Relaxed structures: Fm-3m Pt(110) on I-4 Zr3Te(110)

4 cells of Pt(110) on 1 of Zr3Te(110), with [1-10] along [001]; the film is strained by +2.1% and +1.5% in the plane and −1.8% along its normal. The learned potential PET-MAD placed the film on the substrate, for up to three pairs of terminations. DFT then relaxed up to 6 Å on each side of the interface, with the rest of the substrate held and the rest of the film rigid, and the same atoms of each slab alone.

The interface (36 Pt, 8 Te and 24 Zr atoms), relaxed in r2SCAN+rVV10:
68
Lattice="5.649 0 0 2.8245 8.0364 0 0 0 40.32" pbc="T T F"
Te 1.093 1.332 6.543
Te 7.21 6 7.091
Zr 3.91 0.934 7.491
Zr 4.361 6.733 7.833
Zr 5.786 3.671 8.111
Zr 2.803 4.289 9.457
Zr 1.526 1.289 9.586
Zr 6.93 7.059 9.917
Te 4.37 1.967 10.12
Te 4.101 6.625 10.676
Zr 5.863 4.206 11.195
Zr 5.724 0.776 12.447
Zr 2.609 2.53 12.53
Zr 2.609 5.507 12.863
Zr 5.724 7.26 12.946
Zr 5.865 3.852 14.185
Te 4.106 1.44 14.755
Te 4.367 6.077 15.274
Zr 1.289 0.984 15.425
Zr 7.184 6.747 15.731
Zr 2.75 3.769 15.939
Zr 5.609 4.343 17.458
Zr 4.331 1.344 17.668
Zr 4.162 7.097 18.023
Te 1.512 1.987 18.136
Te 7.002 6.706 18.741
Zr 3.067 4.252 19.051
Zr 2.775 0.794 20.548
Zr 5.464 2.52 20.54
Zr 5.348 5.552 20.767
Zr 2.723 7.38 21.457
Zr 2.637 3.763 21.883
Pt 1.257 1.489 22.722
Pt 4.128 1.522 22.755
Pt 6.859 5.729 23.011
Pt 4.095 5.696 23.086
Pt 5.53 3.588 24.28
Pt 8.324 7.692 24.32
Pt 2.702 3.61 24.432
Pt 5.501 7.726 24.401
Pt 1.263 1.646 25.686
Pt 4.112 1.643 25.692
Pt 4.11 5.674 25.784
Pt 6.92 5.668 25.754
Pt 5.512 3.643 27.062
Pt 2.684 3.657 27.133
Pt 5.508 7.696 27.104
Pt 8.33 7.698 27.098
Pt 1.271 1.656 28.475
Pt 4.095 1.656 28.475
Pt 4.095 5.675 28.475
Pt 6.92 5.675 28.475
Pt 2.686 3.667 29.809
Pt 5.51 3.667 29.809
Pt 5.51 7.685 29.809
Pt 8.335 7.685 29.809
Pt 1.276 1.66 31.149
Pt 4.1 1.66 31.149
Pt 4.1 5.678 31.149
Pt 6.925 5.678 31.149
Pt 2.694 3.668 32.66
Pt 5.518 3.668 32.66
Pt 5.518 7.687 32.66
Pt 8.343 7.687 32.66
Pt 1.285 1.659 33.767
Pt 4.11 1.659 33.767
Pt 4.11 5.677 33.767
Pt 6.934 5.677 33.767

The slab of I-4 Zr3Te(110) alone (8 Te and 24 Zr atoms), relaxed in r2SCAN+rVV10:
32
Lattice="5.649 0 0 2.8245 8.0364 0 0 0 28.8" pbc="T T F"
Te 1.093 1.332 6.708
Te 7.21 6 7.256
Zr 3.91 0.934 7.656
Zr 4.361 6.733 7.998
Zr 5.786 3.671 8.276
Zr 2.803 4.289 9.621
Zr 1.526 1.289 9.751
Zr 6.93 7.059 10.082
Te 4.37 1.967 10.285
Te 4.101 6.625 10.841
Zr 5.863 4.206 11.36
Zr 5.724 0.776 12.612
Zr 2.609 2.53 12.695
Zr 2.609 5.507 13.028
Zr 5.724 7.26 13.111
Zr 5.865 3.852 14.35
Te 4.106 1.44 14.92
Te 4.367 6.077 15.439
Zr 1.289 0.984 15.59
Zr 7.184 6.747 15.896
Zr 2.75 3.769 16.104
Zr 5.584 4.282 17.611
Zr 4.354 1.286 17.888
Zr 4.114 7.082 18.21
Te 1.542 1.98 18.27
Te 6.931 6.611 18.841
Zr 3.036 4.193 19.365
Zr 2.862 0.852 20.623
Zr 5.477 2.521 20.669
Zr 5.418 5.39 20.958
Zr 2.895 7.065 21.208
Zr 2.82 3.867 22.131

The strained slab of Fm-3m Pt(110) alone (36 Pt atoms), relaxed in r2SCAN+rVV10:
36
Lattice="5.649 0 0 2.8245 8.0364 0 0 0 24" pbc="T T F"
Pt 1.39 1.671 6.718
Pt 4.214 1.671 6.718
Pt 4.215 5.69 6.718
Pt 7.039 5.69 6.718
Pt 2.782 3.678 7.819
Pt 5.607 3.678 7.819
Pt 2.782 7.696 7.819
Pt 5.607 7.696 7.82
Pt 1.302 1.661 9.341
Pt 4.127 1.661 9.341
Pt 4.127 5.68 9.341
Pt 6.952 5.68 9.341
Pt 2.7 3.671 10.635
Pt 5.525 3.671 10.635
Pt 5.525 7.689 10.636
Pt 8.35 7.689 10.635
Pt 1.292 1.662 12.014
Pt 4.116 1.662 12.014
Pt 4.116 5.68 12.014
Pt 6.941 5.68 12.014
Pt 2.706 3.672 13.349
Pt 5.531 3.672 13.349
Pt 2.706 7.691 13.349
Pt 5.531 7.691 13.349
Pt 1.296 1.665 14.689
Pt 4.121 1.665 14.689
Pt 4.121 5.683 14.689
Pt 6.945 5.683 14.689
Pt 2.715 3.674 16.199
Pt 5.539 3.674 16.199
Pt 2.715 7.692 16.199
Pt 5.539 7.692 16.199
Pt 1.306 1.665 17.307
Pt 4.13 1.665 17.307
Pt 4.13 5.683 17.307
Pt 6.955 5.683 17.307
